Relaxed structures: Fm-3m Pt(100) on Fm-3m NbC(100)

5 cells of Pt(100) on 4 of NbC(100), with [031] along [011]; the film is strained by +1.7% and +1.7% in the plane and −2.8% along its normal. The learned potential PET-MAD placed the film on the substrate, for up to three pairs of terminations. DFT then relaxed up to 6 Å on each side of the interface, with the rest of the substrate held and the rest of the film rigid, and the same atoms of each slab alone.

The interface (C24Nb24Pt30), relaxed in r2SCAN+rVV10:
78
Lattice="6.3287 0 0 0 6.3287 0 0 0 36" pbc="T T F"
C 0.004 0 6.511
C 3.168 0 6.511
C 0.004 3.164 6.511
C 3.168 3.164 6.511
Nb 1.586 1.584 6.728
Nb 4.75 1.584 6.728
Nb 1.586 4.749 6.728
Nb 4.75 4.749 6.728
Nb 0.002 0 8.848
Nb 3.166 0 8.848
C 1.584 1.581 8.792
C 4.748 1.581 8.792
Nb 0.002 3.164 8.848
Nb 3.166 3.164 8.848
C 1.584 4.746 8.792
C 4.748 4.746 8.792
C 0 0 11.045
C 3.164 0 11.045
Nb 1.582 1.582 11.045
Nb 4.747 1.582 11.045
C 0 3.164 11.045
C 3.164 3.164 11.045
Nb 1.582 4.747 11.045
Nb 4.747 4.747 11.045
Nb 0.002 0.001 13.301
C 1.581 1.578 13.278
C 4.742 1.583 13.278
Nb 3.162 3.163 13.302
Nb 6.327 3.166 13.308
C 1.586 4.745 13.278
C 4.748 4.751 13.278
Nb 3.167 6.327 13.288
C 0 0 15.533
Nb 1.593 1.588 15.492
Nb 4.754 1.57 15.492
C 0 3.164 15.525
C 3.164 3.164 15.533
Nb 4.735 4.74 15.492
Nb 1.575 4.758 15.492
C 3.164 0 15.552
Nb 0.001 0.001 17.643
Nb 3.163 3.163 17.642
Nb 6.327 3.166 17.652
Nb 3.165 6.328 17.732
C 1.566 1.577 17.813
C 4.741 1.598 17.813
C 1.587 4.73 17.814
C 4.763 4.751 17.814
Pt 1.451 0.973 19.802
Pt 4.141 1.717 19.802
Pt 2.195 4.61 19.803
Pt 4.886 5.355 19.802
Pt 0.004 3.163 20.287
Pt 3.167 6.328 21.844
Pt 5.713 1.177 21.945
Pt 1.988 2.545 21.946
Pt 4.345 3.78 21.944
Pt 0.62 5.149 21.945
Pt 1.284 0.636 23.844
Pt 3.805 1.882 23.845
Pt 0.002 3.163 23.834
Pt 2.529 4.444 23.844
Pt 5.05 5.689 23.844
Pt 5.699 1.264 25.736
Pt 1.901 2.53 25.736
Pt 4.433 3.796 25.736
Pt 0.636 5.061 25.736
Pt 3.167 6.327 25.736
Pt 1.27 0.631 27.642
Pt 3.801 1.897 27.642
Pt 0.004 3.162 27.642
Pt 2.536 4.428 27.642
Pt 5.067 5.694 27.642
Pt 3.168 -0.001 29.5
Pt 5.699 1.265 29.5
Pt 1.902 2.531 29.5
Pt 4.433 3.797 29.5
Pt 0.636 5.062 29.5

The strained slab of Fm-3m Pt(100) alone (Pt30), relaxed in r2SCAN+rVV10:
30
Lattice="6.3287 0 0 0 6.3287 0 0 0 23.04" pbc="T T F"
Pt 1.27 0.634 6.827
Pt 3.801 1.9 6.827
Pt 0.004 3.166 6.827
Pt 2.536 4.432 6.827
Pt 5.067 5.697 6.827
Pt 3.168 0.001 8.681
Pt 5.7 1.267 8.681
Pt 1.903 2.533 8.681
Pt 4.434 3.798 8.681
Pt 0.637 5.064 8.681
Pt 1.27 0.634 10.572
Pt 3.801 1.899 10.572
Pt 0.004 3.165 10.572
Pt 2.535 4.431 10.572
Pt 5.067 5.697 10.572
Pt 3.168 0.001 12.471
Pt 5.7 1.266 12.471
Pt 1.903 2.532 12.471
Pt 4.434 3.798 12.471
Pt 0.637 5.064 12.471
Pt 1.271 0.633 14.377
Pt 3.802 1.899 14.377
Pt 0.005 3.165 14.377
Pt 2.537 4.43 14.377
Pt 5.068 5.696 14.377
Pt 3.169 0.002 16.235
Pt 5.7 1.268 16.235
Pt 1.903 2.533 16.235
Pt 4.434 3.799 16.235
Pt 0.637 5.065 16.235
